Relaxed crystal structures

CaAuIn2 (Cmcm), relaxed in r2SCAN:
{"group": "Cmcm", "cell": {"a": 4.582, "b": 10.867, "c": 7.596}, "sites": [["Ca", "4c", 0, 0.0749, 0.25], ["Au", "4c", 0, 0.789, 0.25], ["In", "8f", 0, 0.3646, 0.0507]]}

CaAu4In (Cmmm), relaxed in r2SCAN:
{"group": "Cmmm", "cell": {"a": 5.706, "b": 9.589, "c": 4.673}, "sites": [["Ca", "2a", 0, 0, 0], ["Au", "4i", 0, 0.3355, 0], ["Au", "4f", 0.25, 0.25, 0.5], ["In", "2c", 0.5, 0, 0.5]]}

CaIr2In (Pmma), relaxed in r2SCAN:
{"group": "Pmma", "cell": {"a": 5.293, "b": 4.333, "c": 7.176}, "sites": [["Ir", "2a", 0, 0, 0], ["Ir", "2f", 0.25, 0.5, 0.1155], ["In", "2e", 0.25, 0, 0.3499], ["Ca", "2f", 0.25, 0.5, 0.7099]]}

CaPt2In (Pmma), relaxed in r2SCAN:
{"group": "Pmma", "cell": {"a": 5.494, "b": 4.356, "c": 7.067}, "sites": [["Pt", "2a", 0, 0, 0], ["Pt", "2f", 0.25, 0.5, 0.1408], ["In", "2e", 0.25, 0, 0.3629], ["Ca", "2f", 0.25, 0.5, 0.7285]]}

CaIrIn2 (Cmcm), relaxed in r2SCAN:
{"group": "Cmcm", "cell": {"a": 4.27, "b": 10.494, "c": 7.985}, "sites": [["Ca", "4c", 0, 0.0653, 0.25], ["Ir", "4c", 0, 0.7819, 0.25], ["In", "8f", 0, 0.3525, 0.051]]}

CaPt2In (Cmc21), relaxed in r2SCAN:
{"group": "Cmc2_1", "cell": {"a": 4.452, "b": 10.063, "c": 7.258}, "sites": [["Ca", "4a", 0, 0.0724, 0.25], ["Pt", "4a", 0, 0.7833, 0.2416], ["Pt", "4a", 0, 0.3778, 0.0454], ["In", "4a", 0, 0.3673, 0.4289]]}

CaAu4In2 (Fmmm), relaxed in r2SCAN:
{"group": "Fmmm", "cell": {"a": 10.814, "b": 9.753, "c": 5.549}, "sites": [["Ca", "4a", 0, 0, 0], ["Au", "8f", 0.25, 0.25, 0.25], ["In", "8g", 0.3112, 0, 0], ["Au", "8h", 0, 0.3124, 0]]}
